Relaxed structures from a DFT study of these cases:
- an O vacancy near the interface of amorphous SiO2 on amorphous InGaZnO4
- an O vacancy with added N near the interface of amorphous SiO2 on amorphous InGaZnO4

They can include metastable forms and reference structures, such as a clean host or a free molecule. Learned potentials proposed many of the starting structures, and made any amorphous part.

A periodic cell (Ga20In20NO149Si35Zn20, charge +3, net moment 2 μB), relaxed in r2SCAN:
245
Lattice="11 0 0 0 11 0 0 0 26.3236" pbc="T T T"
O 6.891 4.572 0.01
O 7.673 10.017 0.143
Si 9.373 10.129 0.067
O 4.734 10.308 0.166
O 9.841 0.574 0.492
Zn 0.498 5.816 0.511
O 1.576 7.503 0.512
O 6.789 1.934 0.558
Zn 8.904 2.159 0.605
Ga 6.319 0.179 0.722
O 2.14 2.54 0.732
O 4.675 3.775 0.662
O 2.061 10.431 0.82
In 5.437 5.841 0.944
O 9.605 6.045 0.998
O 6.7 7.499 1.146
O 10.049 9.055 1.113
Ga 0.92 8.805 1.831
Zn 3.033 3.924 1.945
In 8.694 7.606 1.883
O 9.133 3.312 2.137
In 1.871 1.054 2.17
O 1.125 4.813 2.172
O 6.049 10.861 2.492
Zn 4.573 9.481 2.562
O 4.312 5.499 2.698
Ga 10.749 3.711 2.844
O 2.679 8.53 2.803
O 10.955 7.588 3.095
O 6.021 2.959 3.206
O 0.693 10.327 3.158
O 3.486 0.004 3.322
Zn 7.868 2.602 3.337
O 0.545 2.149 3.409
O 3.192 2.602 3.413
O 8.177 8.623 3.633
Zn 3.665 7.087 3.699
Ga 5.562 4.622 3.799
Zn 0.85 6.023 3.794
Zn 7.451 10.383 3.771
O 7.022 5.749 3.884
In 5.019 1.304 3.963
O 8.555 0.965 4.128
Ga 2.235 9.891 4.109
O 5.11 8.357 4.174
O 10.386 4.675 4.457
In 10.619 0.688 4.606
Zn 6.832 7.54 4.751
In 9.963 8.28 4.795
O 2.405 6.252 4.941
Ga 2.473 2.263 5.084
O 6.245 0.028 5.241
In 8.436 5.071 5.313
O 1.681 0.617 5.426
O 4.79 4.706 5.482
O 7.327 3.317 5.607
O 2.582 9.104 5.695
Zn 5.055 9.494 5.814
O 10.114 10.038 5.793
O 4.169 1.941 5.878
O 8.601 7.065 5.886
In 7.916 1.311 6.213
O 10.081 1.978 6.242
O 1.83 3.636 6.186
Zn 10.858 3.774 6.229
Ga 3.115 4.992 6.215
O 0.198 7.183 6.183
Ga 1.949 7.577 6.474
Ga 5.702 3.63 6.728
O 6.181 8.096 6.789
In 2.019 10.58 7.247
O 9.45 4.874 7.284
O 3.148 6.444 7.395
O 4.238 10.273 7.441
O 6.17 1.931 7.487
Ga 9.973 6.735 7.512
Ga 4.526 1.106 7.569
O 6.54 5.042 7.716
Zn 9.901 10.024 7.707
Zn 5.286 6.631 7.79
O 7.891 10.739 7.793
O 4.004 3.979 7.927
Ga 7.448 8.866 7.866
Zn 10.459 1.808 8.207
O 1.697 8.675 8.207
O 9.168 8.262 8.299
O 0.323 0.083 8.428
O 2.808 1.353 8.362
O 8.579 2.3 8.435
Ga 7.987 4.099 8.523
Ga 2.467 3.165 8.599
O 0.632 3.348 8.765
O 0.335 6.261 8.855
Ga 7.062 1.21 9.106
O 4.436 7.635 9.317
In 2.298 6.971 9.389
In 4.77 9.659 9.491
O 5.194 0.705 9.562
O 6.767 8.895 9.603
Ga 10.834 4.722 9.713
O 6.639 3.228 9.787
Zn 4.933 4.184 9.893
O 8.971 4.895 9.928
Zn 0.971 9.608 9.881
O 3.19 3.189 10.412
O 2.943 10.09 10.589
In 3.183 1.145 10.659
O 3.516 5.704 10.664
O 10.264 10.082 10.693
O 7.805 0.586 10.763
In 8.339 9.397 10.809
O 6.236 5.786 10.905
Ga 4.88 6.947 11.017
O 1.455 8.023 11.134
Ga 8 5.737 11.298
Ga 10.433 0.75 11.445
O 9.821 2.466 11.353
In 7.764 2.622 11.407
O 0.585 4.962 11.418
O 1.219 1.172 11.566
O 8.954 7.254 11.698
Zn 2.535 4.505 11.892
O 4.773 8.49 12.033
In 0.096 6.937 12.274
O 5.969 2.561 12.591
Zn 10.384 3.862 12.623
O 8.143 4.385 12.588
In 2.759 9.133 12.579
O 3.674 0.962 12.795
O 7.556 9.45 12.761
O 9.922 0.081 13.22
N 2.898 6.22 13.314
Zn 7.93 0.243 13.446
Si 5.072 1.477 13.425
O 2.569 3.368 13.546
Ga 5.775 9.195 13.493
In 1.613 1.443 13.58
O 2.115 7.178 13.6
Zn 8.512 7.923 13.586
O 10.415 8.435 13.633
O 5.971 0.167 13.692
O 10.398 5.548 13.726
O 1.344 10.299 13.774
O 10.877 2.589 14.117
Si 10.767 9.942 14.058
In 6.901 3.717 14.197
O 8.19 2.011 14.264
O 6.641 7.751 14.38
O 4.103 9.329 14.443
O 4.788 2.511 14.738
Si 3.333 3.301 14.975
Si 9.564 2.475 15.053
Si 9.817 5.462 15.22
O 6.253 5.238 15.262
O 9.079 4.004 15.442
O 8.606 6.565 15.382
Si 6.937 6.651 15.543
O 3.396 4.752 15.649
O 10.307 10.089 15.601
O 2.471 2.152 15.832
Si 4.107 9.764 16.022
O 9.837 1.558 16.332
O 0.018 5.581 16.252
O 5.441 10.644 16.278
O 2.79 10.65 16.371
O 7.961 10.761 16.616
Si 9.557 10.995 16.708
O 6.527 7.213 16.985
O 4.213 8.524 17.028
Si 2.597 1.075 17.122
Si 6.555 0.152 17.324
Si 3.54 4.915 17.277
O 6.38 1.762 17.52
O 4.553 3.703 17.547
O 2.022 4.771 17.823
Si 0.527 5.416 17.772
Si 5.172 7.502 17.837
O 4.251 6.187 17.919
O 1.26 1.166 17.984
O 3.857 1.331 18.092
O 10.133 10.677 18.165
Si 5.08 2.387 18.276
O 0.557 6.927 18.337
O 10.498 4.467 18.572
O 6.415 10.499 18.783
Si 0.075 0.706 19.003
O 5.698 8.049 19.267
O 10.133 1.964 19.364
O 2.591 8.069 19.636
O 5.428 2.779 19.791
Si 1.145 7.347 19.774
Si 10.321 3.489 19.856
Si 5.825 9.542 19.941
O 0.671 10.983 20.298
O 3.151 3.956 20.445
O 4.305 9.903 20.375
O 0.155 8.386 20.514
O 1.349 5.989 20.613
O 0.664 3.488 20.741
O 9.052 3.981 20.741
Si 4.694 3.744 20.869
Si 3.328 8.74 20.927
O 5.317 5.24 20.954
Si 1.805 4.537 21.13
Si 0.669 9.716 21.308
O 6.692 9.697 21.281
O 4.098 7.565 21.737
O 2.18 9.43 21.831
Si 5.088 6.349 22.123
O 4.813 3.011 22.293
Si 8.773 3.917 22.335
O 6.546 6.95 22.418
O 7.444 3.056 22.631
O 10.739 10.001 22.567
O 2.014 4.686 22.714
Si 6.691 10.332 22.797
O 6.012 0.8 22.852
O 8.959 8.058 22.854
O 10.125 3.355 23.019
O 8.587 5.401 23.027
Si 6.05 2.38 23.122
O 8.257 10.599 23.132
Si 7.923 6.884 23.225
O 4.456 5.566 23.421
Si 9.438 9.535 23.37
Si 2.988 5.053 23.936
O 6.003 9.352 23.862
Si 10.581 3.424 24.575
O 5.776 2.738 24.675
O 2.398 6.344 24.74
O 0.766 2.352 24.805
O 3.016 3.703 24.845
O 7.641 6.937 24.835
O 9.787 9.531 24.943
O 10.922 4.925 25.144
O 2.861 9.097 25.089
O 3.01 0.926 25.168
O 9.15 3.173 25.343
Si 2.262 2.376 25.438
In 6.235 8.443 25.638
In 8.733 5.267 25.655
Si 2.785 7.583 25.712
Si 3.152 10.477 25.923
Si 5.979 3.211 26.199
O 4.335 7.304 26.213

A periodic cell (Ga20In20NO149Si35Zn20, charge +3), relaxed in r2SCAN:
245
Lattice="11 0 0 0 11 0 0 0 26.3236" pbc="T T T"
Si 9.357 10.086 0.097
O 4.75 10.283 0.11
O 7.661 9.985 0.186
O 9.846 0.532 0.499
O 6.792 1.906 0.536
Zn 8.922 2.124 0.547
Zn 0.48 5.801 0.518
O 1.569 7.484 0.511
O 4.681 3.731 0.646
Ga 6.302 0.156 0.724
O 2.141 2.517 0.733
O 2.09 10.406 0.825
In 5.417 5.805 0.908
O 9.581 6.026 0.984
O 6.652 7.477 1.148
O 10.033 9.021 1.151
Ga 0.914 8.763 1.847
Zn 3.033 3.893 1.943
In 8.641 7.572 1.864
O 9.153 3.285 2.087
In 1.874 1.02 2.168
O 1.123 4.791 2.174
O 6.014 10.832 2.493
Zn 4.563 9.44 2.623
O 4.307 5.467 2.682
Ga 10.753 3.679 2.831
O 2.681 8.494 2.834
O 10.972 7.542 3.101
Zn 7.86 2.542 3.22
O 6.023 2.916 3.22
O 0.685 10.291 3.153
O 0.542 2.117 3.404
O 3.178 2.579 3.426
O 3.466 10.972 3.352
O 8.153 8.589 3.623
Zn 3.663 7.04 3.715
Ga 5.564 4.592 3.781
Zn 0.857 5.983 3.809
Zn 7.433 10.35 3.766
O 7.021 5.719 3.869
In 5.001 1.273 3.982
O 8.529 0.95 4.096
Ga 2.211 9.861 4.134
O 5.099 8.313 4.23
O 10.397 4.623 4.463
In 10.592 0.668 4.59
Zn 6.829 7.503 4.78
In 9.951 8.255 4.764
O 2.4 6.216 4.977
Ga 2.451 2.222 5.091
O 6.235 10.992 5.243
In 8.443 5.034 5.284
O 1.635 0.585 5.436
O 4.769 4.648 5.447
O 7.31 3.32 5.665
O 2.531 9.081 5.732
O 10.066 10.018 5.753
O 4.124 1.859 5.882
O 8.594 7.03 5.859
Zn 5.058 9.459 5.868
In 7.884 1.3 6.187
O 10.049 1.941 6.245
Ga 3.139 4.986 6.247
O 0.184 7.191 6.184
O 1.839 3.592 6.26
Zn 10.839 3.729 6.254
Ga 1.932 7.542 6.506
Ga 5.682 3.631 6.738
O 6.177 8.073 6.852
O 9.449 4.877 7.282
In 1.982 10.548 7.267
O 3.139 6.448 7.444
O 6.115 1.903 7.471
Ga 9.939 6.75 7.49
O 4.219 10.203 7.495
Ga 4.487 1.039 7.582
O 6.493 5.069 7.718
Zn 9.862 10.023 7.657
O 7.871 10.75 7.769
O 3.992 3.974 7.876
Zn 5.275 6.667 7.922
Ga 7.425 8.889 7.913
Zn 10.389 1.772 8.24
O 2.748 1.31 8.326
O 9.153 8.271 8.282
O 1.67 8.671 8.297
O 0.266 0.053 8.445
O 8.541 2.333 8.434
Ga 2.403 3.124 8.418
Ga 7.941 4.123 8.482
O 0.573 3.339 8.726
O 0.312 6.3 8.858
Ga 6.986 1.244 9.072
In 2.285 6.979 9.456
O 4.41 7.6 9.482
O 5.11 0.699 9.572
Ga 10.753 4.735 9.62
In 4.751 9.631 9.611
O 6.778 8.94 9.651
O 6.599 3.234 9.752
Zn 4.901 4.194 9.86
O 8.903 4.951 9.879
Zn 0.929 9.634 9.912
O 3.141 3.177 10.242
O 2.848 10.124 10.642
O 7.745 0.628 10.666
In 3.137 1.174 10.689
O 3.406 5.684 10.76
O 6.18 5.776 10.893
In 8.312 9.581 10.86
O 10.323 10.123 10.874
In 7.852 2.645 11.3
O 0.44 4.996 11.345
Ga 7.947 5.795 11.258
Ga 4.802 6.882 11.264
O 9.878 2.438 11.352
O 1.512 7.952 11.358
Zn 2.273 4.304 11.573
Ga 10.571 0.782 11.677
O 8.836 7.347 11.728
O 1.302 1.35 11.828
O 4.804 8.626 12.038
In 10.915 6.979 12.209
O 6.145 2.607 12.522
O 8.261 4.433 12.507
Zn 10.375 3.877 12.635
In 2.764 9.195 12.628
O 3.738 1.218 12.773
O 7.503 9.651 12.823
N 4.045 5.991 13.274
O 9.919 0.126 13.369
Si 5.12 1.719 13.411
O 2.513 3.758 13.423
O 3.168 6.757 13.632
Zn 8.469 8.109 13.629
Ga 5.73 9.391 13.561
Zn 7.911 0.313 13.747
O 10.461 5.613 13.732
O 10.401 8.472 13.677
O 1.371 10.296 13.797
O 5.906 0.389 13.909
In 1.801 1.641 13.863
In 7.048 3.827 14.125
Si 10.813 9.97 14.136
O 10.902 2.699 14.158
O 8.24 2.109 14.325
Si 3.721 4.33 14.323
O 4.806 3.06 14.464
O 4.037 9.38 14.456
O 6.648 8.053 14.565
O 6.181 5.465 14.843
Si 9.616 2.559 15.113
Si 9.825 5.555 15.203
O 8.57 6.622 15.287
O 9.082 4.099 15.461
Si 6.911 6.746 15.489
O 3.377 5.109 15.665
O 10.374 10.103 15.692
O 2.414 1.78 15.788
Si 4.061 9.591 16.098
O 10.984 5.711 16.267
O 9.857 1.6 16.366
O 5.415 10.429 16.377
O 7.947 10.815 16.48
O 2.744 10.325 16.641
Si 9.547 0.033 16.725
O 4.256 8.191 16.856
O 6.546 6.928 17.031
Si 2.513 0.879 17.119
Si 6.548 0.104 17.291
O 4.432 3.6 17.348
Si 3.488 4.884 17.278
O 6.275 1.701 17.41
O 1.961 4.747 17.788
Si 0.497 5.451 17.773
Si 5.19 7.321 17.856
O 1.208 1.008 18.054
O 3.779 1.24 18.088
O 4.269 6.023 18.112
Si 4.963 2.331 18.16
O 9.969 10.709 18.23
O 0.573 6.945 18.37
O 10.441 4.509 18.546
O 6.564 10.486 18.775
Si 10.986 0.69 19.055
O 5.734 8.041 19.198
O 10.094 2.004 19.359
O 5.38 2.817 19.641
O 2.623 8.11 19.602
Si 10.29 3.527 19.832
Si 1.196 7.362 19.788
Si 5.902 9.523 19.894
O 4.384 9.912 20.312
O 0.501 -0.001 20.402
O 3.14 3.918 20.442
O 1.442 6.012 20.625
O 0.207 8.375 20.561
O 0.642 3.533 20.697
O 9.043 4.032 20.745
Si 4.701 3.726 20.795
O 5.303 5.232 20.914
Si 3.38 8.781 20.881
Si 1.81 4.531 21.119
O 6.744 9.64 21.255
Si 0.691 9.712 21.356
O 4.127 7.589 21.697
O 2.248 9.511 21.776
Si 5.075 6.337 22.084
O 4.877 2.968 22.204
Si 8.789 3.912 22.338
O 6.543 6.902 22.405
O 7.486 3.017 22.628
O 1.981 4.638 22.714
O 10.837 9.885 22.691
O 6.064 0.762 22.819
Si 6.751 10.297 22.762
O 8.96 8.013 22.863
O 10.157 3.361 22.998
Si 6.08 2.344 23.08
O 8.574 5.371 23.084
O 8.323 10.566 23.087
Si 7.902 6.862 23.238
O 4.42 5.553 23.372
Si 9.464 9.475 23.396
O 6.071 9.322 23.837
Si 2.965 5.037 23.917
O 5.773 2.704 24.634
Si 10.595 3.413 24.558
O 2.376 6.331 24.718
O 0.77 2.335 24.805
O 3.015 3.696 24.845
O 7.609 6.925 24.846
O 9.738 9.458 24.982
O 2.847 9.08 25.076
O 3.01 0.913 25.163
O 10.925 4.906 25.152
O 9.153 3.151 25.305
Si 2.267 2.364 25.436
In 8.727 5.245 25.626
In 6.208 8.437 25.633
Si 2.768 7.565 25.696
Si 3.156 10.458 25.908
Si 5.978 3.177 26.16
O 4.318 7.276 26.187
O 6.883 4.542 26.298

A periodic cell (Ga20In20NO149Si35Zn20, charge +1), relaxed in r2SCAN:
245
Lattice="11 0 0 0 11 0 0 0 26.3236" pbc="T T T"
Si 9.351 10.09 0.08
O 4.756 10.288 0.081
O 7.658 9.978 0.165
O 9.812 0.553 0.444
O 6.759 1.894 0.46
Zn 0.487 5.794 0.543
O 1.569 7.485 0.514
Zn 8.873 2.137 0.596
O 4.665 3.744 0.599
Ga 6.296 0.151 0.719
O 2.164 2.523 0.721
O 2.095 10.432 0.811
In 5.423 5.794 0.933
O 9.589 6.022 0.994
O 6.689 7.447 1.137
O 10.031 9.036 1.138
In 8.675 7.572 1.894
Ga 0.911 8.752 1.871
Zn 2.999 3.9 1.969
O 9.054 3.293 2.127
In 1.874 1.03 2.174
O 1.08 4.772 2.179
O 6.027 10.811 2.482
O 4.278 5.445 2.669
Zn 4.58 9.424 2.663
Ga 10.69 3.667 2.825
O 2.679 8.493 2.822
O 10.927 7.53 3.084
O 0.687 10.276 3.143
O 5.967 2.89 3.156
O 0.442 2.067 3.302
O 3.48 10.966 3.329
O 3.119 2.559 3.43
Zn 7.826 2.564 3.374
O 8.14 8.592 3.625
Zn 3.64 7.029 3.723
Ga 5.533 4.557 3.778
Zn 7.419 10.346 3.799
O 6.984 5.691 3.858
Zn 0.786 5.962 3.859
In 5.002 1.254 4.002
O 8.521 0.927 4.149
Ga 2.214 9.88 4.131
O 5.096 8.278 4.236
O 10.349 4.592 4.457
In 10.597 0.669 4.61
Zn 6.818 7.477 4.808
In 9.93 8.261 4.777
O 2.38 6.189 4.932
Ga 2.479 2.228 5.14
O 6.204 10.954 5.248
In 8.395 4.999 5.301
O 1.658 0.582 5.407
O 4.738 4.613 5.434
O 7.271 3.25 5.559
O 2.546 9.072 5.699
O 8.567 7.001 5.809
O 10.146 10.002 5.776
O 4.155 1.865 5.897
Zn 5.042 9.416 5.909
O 0.166 7.109 6.096
O 1.804 3.608 6.208
Ga 3.111 4.983 6.249
In 7.908 1.289 6.256
O 10.079 1.928 6.263
Zn 10.827 3.728 6.286
Ga 1.894 7.553 6.473
Ga 5.629 3.578 6.731
O 6.182 8.046 6.885
O 9.401 4.841 7.258
In 1.974 10.541 7.274
O 3.138 6.476 7.372
O 6.114 1.883 7.483
Ga 9.932 6.709 7.453
O 4.189 10.173 7.506
Ga 4.489 0.999 7.635
O 6.486 5.004 7.688
Zn 9.863 10.009 7.697
O 7.886 10.728 7.767
O 3.952 3.964 7.86
Zn 5.261 6.64 7.975
Ga 7.428 8.877 7.961
O 9.158 8.234 8.2
O 1.564 8.656 8.185
O 2.735 1.311 8.295
Zn 10.408 1.775 8.299
O 8.536 2.299 8.394
O 0.273 0.049 8.458
Ga 2.414 3.115 8.518
Ga 7.919 4.09 8.538
O 0.301 6.236 8.734
O 0.577 3.356 8.77
Ga 6.973 1.238 9.124
In 2.232 7.002 9.36
O 4.367 7.555 9.485
O 5.103 0.659 9.554
Ga 10.718 4.779 9.655
O 6.794 8.972 9.681
In 4.769 9.56 9.685
O 6.635 3.178 9.771
Zn 4.932 4.163 9.894
O 8.855 5.013 9.892
Zn 0.782 9.571 9.936
O 3.215 3.085 10.283
O 3.248 5.569 10.49
O 7.651 0.606 10.738
O 2.907 10.098 10.689
In 3.166 1.116 10.771
O 10.175 10.213 10.806
O 6.031 5.672 10.893
O 1.389 8.041 11.106
In 8.197 9.587 11.098
O 9.84 2.453 11.308
Ga 7.821 5.847 11.278
In 7.811 2.593 11.423
O 0.436 4.992 11.356
Ga 4.554 6.669 11.361
Zn 2.29 4.263 11.548
Ga 10.533 0.793 11.714
O 8.497 7.482 11.729
O 1.287 1.347 11.805
O 4.836 8.517 11.95
O 6.061 2.653 12.478
O 8.17 4.478 12.539
Zn 10.286 3.921 12.584
In 0.571 6.814 12.559
In 2.8 9.106 12.626
O 3.71 1.371 12.864
N 3.838 6.218 13.155
O 7.321 9.739 13.185
O 9.973 0.078 13.372
O 2.587 7.061 13.374
Si 4.966 2.109 13.539
O 2.241 3.981 13.458
Ga 5.769 8.733 13.533
Zn 8.631 7.974 13.613
O 10.516 8.412 13.594
O 10.372 5.614 13.748
In 1.785 1.758 13.83
O 1.453 10.248 13.79
O 10.885 2.689 14.032
Si 3.481 4.82 14.122
Si 10.881 9.932 14.079
Zn 7.363 0.362 14.222
O 8.277 2.098 14.215
O 4.652 3.65 14.157
In 6.986 3.802 14.182
O 6.835 7.443 14.335
O 4.271 9.316 14.46
O 5.729 1.283 14.652
Si 9.645 2.499 15.02
Si 9.946 5.459 15.29
O 9.219 4.011 15.523
O 6.553 5.111 15.603
O 3.291 5.362 15.63
O 8.815 6.593 15.626
Si 7.162 6.568 15.691
O 10.414 9.973 15.654
O 2.339 1.874 15.778
Si 4.165 9.586 16.081
O 9.956 1.511 16.242
O 0.245 5.55 16.203
O 7.989 10.835 16.436
O 5.546 10.322 16.46
O 2.854 10.406 16.493
Si 9.62 10.97 16.635
O 4.193 8.228 16.945
Si 2.556 0.92 17.04
O 6.653 7.306 17.014
O 4.488 3.598 17.112
Si 3.61 4.94 17.152
Si 6.623 0.103 17.337
O 6.356 1.691 17.466
Si 0.671 5.41 17.745
Si 5.253 7.394 17.842
O 2.153 4.771 17.865
O 1.281 0.926 18.036
O 3.819 1.299 18.01
Si 5 2.398 18.036
O 4.508 5.98 18.021
O 9.998 10.691 18.167
O 0.648 6.928 18.306
O 10.582 4.506 18.532
O 6.671 10.485 18.826
Si 0.018 0.669 18.989
O 5.736 8.053 19.248
O 10.152 2.006 19.276
O 5.361 2.964 19.509
O 2.662 8.079 19.6
Si 1.217 7.354 19.743
Si 10.361 3.512 19.793
Si 5.931 9.538 19.911
O 4.402 9.938 20.302
O 0.469 0.005 20.377
O 3.152 3.971 20.479
O 0.222 8.384 20.49
O 1.395 6.013 20.614
O 0.677 3.496 20.714
Si 4.724 3.788 20.734
O 9.103 4.008 20.702
O 5.324 5.29 20.895
Si 3.398 8.798 20.861
Si 1.804 4.547 21.129
O 6.743 9.644 21.292
Si 0.687 9.712 21.31
O 4.13 7.627 21.723
O 2.247 9.532 21.728
O 4.947 2.968 22.102
Si 5.075 6.365 22.083
Si 8.828 3.913 22.295
O 6.537 6.925 22.432
O 7.534 3.002 22.581
O 1.946 4.684 22.724
O 10.845 9.86 22.657
O 6.082 0.774 22.845
O 8.963 8.018 22.844
Si 6.766 10.307 22.789
Si 6.113 2.368 23.037
O 10.172 3.369 23.004
O 8.588 5.379 23.005
O 8.343 10.576 23.088
Si 7.919 6.855 23.224
O 4.409 5.55 23.345
Si 9.476 9.473 23.384
Si 2.959 5.046 23.913
O 6.094 9.333 23.865
O 5.781 2.788 24.568
Si 10.595 3.415 24.571
O 2.394 6.334 24.734
O 0.772 2.337 24.807
O 3.015 3.687 24.808
O 7.645 6.906 24.832
O 9.753 9.453 24.968
O 3.016 0.915 25.139
O 2.849 9.08 25.08
O 10.927 4.91 25.157
O 9.16 3.149 25.325
Si 2.274 2.364 25.429
In 6.229 8.422 25.648
In 8.731 5.238 25.653
Si 2.777 7.57 25.714
Si 3.163 10.466 25.904
Si 5.964 3.191 26.122
O 4.329 7.279 26.201
O 6.885 4.542 26.296

A periodic cell (Ga20In20NO149Si35Zn20, charge +4, net moment 1 μB), relaxed in r2SCAN:
245
Lattice="11 0 0 0 11 0 0 0 26.3236" pbc="T T T"
Si 9.382 10.133 0.07
O 7.682 10.019 0.153
O 4.726 10.307 0.215
O 9.851 0.572 0.517
O 6.801 1.94 0.548
Zn 0.512 5.824 0.497
O 1.594 7.505 0.518
Zn 8.92 2.163 0.58
Ga 6.33 0.185 0.724
O 2.15 2.541 0.74
O 4.692 3.775 0.662
O 2.052 10.426 0.825
In 5.455 5.843 0.93
O 9.621 6.044 1.006
O 10.064 9.054 1.111
O 6.713 7.504 1.153
Ga 0.934 8.822 1.818
Zn 3.06 3.926 1.935
In 8.708 7.609 1.884
O 9.179 3.298 2.131
In 1.883 1.056 2.173
O 1.154 4.821 2.166
Zn 4.58 9.504 2.533
O 6.07 10.883 2.502
O 4.343 5.508 2.7
Ga 10.786 3.714 2.841
O 2.696 8.541 2.804
O 10.974 7.611 3.108
O 6.064 2.965 3.232
O 0.711 10.343 3.168
O 3.494 0.018 3.333
Zn 7.904 2.583 3.306
O 0.599 2.172 3.449
O 3.234 2.636 3.434
O 8.199 8.623 3.65
Zn 3.691 7.1 3.679
Ga 5.593 4.633 3.796
Zn 0.88 6.044 3.757
Zn 7.466 10.382 3.775
O 7.056 5.755 3.888
In 5.043 1.311 3.962
O 8.581 0.963 4.143
Ga 2.253 9.884 4.114
O 5.125 8.375 4.169
O 10.426 4.686 4.46
In 10.649 0.686 4.607
Zn 6.84 7.541 4.742
In 9.981 8.279 4.815
O 2.419 6.272 4.935
Ga 2.5 2.268 5.085
O 6.263 0.034 5.251
In 8.472 5.078 5.309
O 1.711 0.632 5.445
O 4.828 4.74 5.491
O 7.362 3.336 5.648
O 2.548 9.1 5.715
Zn 5.083 9.493 5.809
O 10.166 10.037 5.815
O 4.203 1.967 5.887
O 8.61 7.067 5.915
In 7.944 1.319 6.215
O 10.133 1.992 6.231
Zn 10.896 3.785 6.209
Ga 3.144 5.036 6.173
O 0.202 7.172 6.223
O 1.899 3.63 6.28
Ga 1.946 7.572 6.509
Ga 5.726 3.629 6.725
O 6.162 8.071 6.813
In 2.014 10.578 7.25
O 9.498 4.873 7.304
O 3.099 6.41 7.442
O 4.236 10.26 7.432
O 6.191 1.919 7.49
Ga 9.963 6.747 7.537
Ga 4.551 1.089 7.552
Zn 9.89 10.034 7.721
O 6.57 5.019 7.762
Zn 5.299 6.593 7.824
O 7.889 10.717 7.792
Ga 7.446 8.844 7.868
O 4.097 3.996 7.958
Zn 10.502 1.813 8.187
O 2.822 1.379 8.341
O 9.165 8.268 8.327
O 1.709 8.676 8.262
O 0.331 0.08 8.45
O 8.616 2.264 8.39
Ga 2.483 3.203 8.458
Ga 8.037 4.059 8.494
O 0.659 3.357 8.78
O 0.295 6.322 8.964
Ga 7.08 1.193 9.089
O 4.412 7.566 9.358
In 2.266 7.002 9.471
In 4.766 9.624 9.463
O 5.19 0.685 9.554
O 6.746 8.857 9.606
Ga 10.816 4.713 9.701
O 6.722 3.149 9.793
Zn 5.043 4.081 9.827
O 8.955 4.882 9.927
Zn 0.957 9.632 9.89
O 3.244 3.253 10.348
O 2.933 10.123 10.523
In 3.186 1.188 10.588
O 7.809 0.547 10.736
O 10.25 10.05 10.716
In 8.3 9.403 10.823
O 6.122 5.685 10.888
O 3.282 5.926 11.042
Ga 4.838 6.937 11.076
Ga 7.913 5.679 11.263
O 1.461 8.096 11.319
Ga 10.43 0.73 11.439
O 9.817 2.444 11.356
O 0.54 4.942 11.425
In 7.763 2.542 11.456
O 1.228 1.161 11.555
O 8.845 7.221 11.685
Zn 2.453 4.347 11.799
O 4.774 8.541 12.019
In 10.963 6.941 12.164
In 2.804 9.357 12.535
O 5.935 2.533 12.575
Zn 10.323 3.872 12.623
O 8.103 4.363 12.581
O 3.649 0.909 12.764
O 7.568 9.449 12.809
O 9.922 0.082 13.228
Si 5.043 1.448 13.41
O 2.547 3.364 13.521
N 3.165 6.25 13.531
Ga 5.767 9.193 13.503
Zn 7.933 0.206 13.565
In 1.562 1.451 13.583
Zn 8.489 7.893 13.604
O 10.408 8.415 13.613
O 5.952 0.154 13.706
O 10.376 5.578 13.708
O 2.318 7.009 13.746
O 1.331 10.308 13.795
O 10.853 2.613 14.109
Si 10.751 9.923 14.054
In 6.858 3.7 14.193
O 8.172 2.017 14.259
O 6.571 7.7 14.34
O 4.064 9.326 14.429
O 4.751 2.493 14.712
Si 3.306 3.29 14.96
Si 9.546 2.487 15.054
Si 9.793 5.478 15.204
O 6.217 5.213 15.271
O 8.564 6.57 15.347
O 9.062 4.016 15.432
Si 6.892 6.636 15.53
O 3.356 4.765 15.602
O 10.277 10.061 15.594
O 2.437 2.147 15.809
Si 4.071 9.749 16.021
O 10.988 5.617 16.24
O 9.828 1.546 16.309
O 5.421 10.598 16.281
O 2.764 10.648 16.359
O 7.938 10.766 16.574
Si 9.537 10.986 16.698
O 6.495 7.225 16.96
O 4.155 8.483 16.995
Si 2.566 1.07 17.116
Si 3.512 4.91 17.25
Si 6.536 0.14 17.314
O 6.344 1.749 17.483
O 4.498 3.664 17.458
O 1.994 4.776 17.781
Si 0.5 5.431 17.763
Si 5.142 7.496 17.826
O 4.252 6.157 17.903
O 1.224 1.164 17.962
O 3.828 1.322 18.083
Si 5.05 2.386 18.243
O 10.098 10.68 18.159
O 0.551 6.936 18.333
O 10.479 4.471 18.554
O 6.424 10.5 18.778
Si 0.046 0.71 18.998
O 5.675 8.057 19.243
O 10.11 1.974 19.35
O 2.588 8.061 19.635
O 5.413 2.827 19.736
Si 10.312 3.496 19.847
Si 1.136 7.35 19.776
Si 5.815 9.546 19.935
O 0.652 10.989 20.285
O 3.149 3.981 20.431
O 4.293 9.912 20.351
O 0.149 8.395 20.51
O 1.327 5.989 20.613
O 0.666 3.485 20.714
O 9.055 3.998 20.739
Si 4.694 3.77 20.847
O 5.318 5.266 20.939
Si 3.324 8.749 20.921
Si 1.796 4.54 21.126
Si 0.661 9.726 21.302
O 6.673 9.687 21.28
O 4.105 7.586 21.736
O 2.175 9.445 21.818
Si 5.087 6.362 22.12
O 4.831 3.021 22.259
Si 8.782 3.924 22.335
O 6.545 6.956 22.431
O 7.457 3.057 22.628
O 10.737 10.013 22.564
O 2.006 4.678 22.711
O 6.009 0.807 22.832
Si 6.683 10.336 22.794
O 8.963 8.064 22.855
O 10.14 3.365 23.01
O 8.592 5.405 23.033
Si 6.056 2.386 23.105
O 8.251 10.6 23.122
Si 7.929 6.888 23.226
O 4.449 5.567 23.406
Si 9.436 9.544 23.367
Si 2.985 5.052 23.93
O 5.995 9.374 23.876
Si 10.594 3.429 24.567
O 5.775 2.742 24.66
O 2.403 6.343 24.741
O 0.772 2.353 24.813
O 3.02 3.705 24.846
O 7.654 6.945 24.839
O 9.786 9.548 24.941
O 10.933 4.929 25.141
O 2.873 9.099 25.095
O 3.018 0.925 25.183
O 9.159 3.181 25.33
Si 2.269 2.377 25.442
In 6.253 8.444 25.636
In 8.749 5.275 25.652
Si 2.799 7.582 25.71
Si 3.154 10.474 25.934
Si 5.989 3.214 26.182
O 4.351 7.303 26.207
O 6.903 4.574 26.319
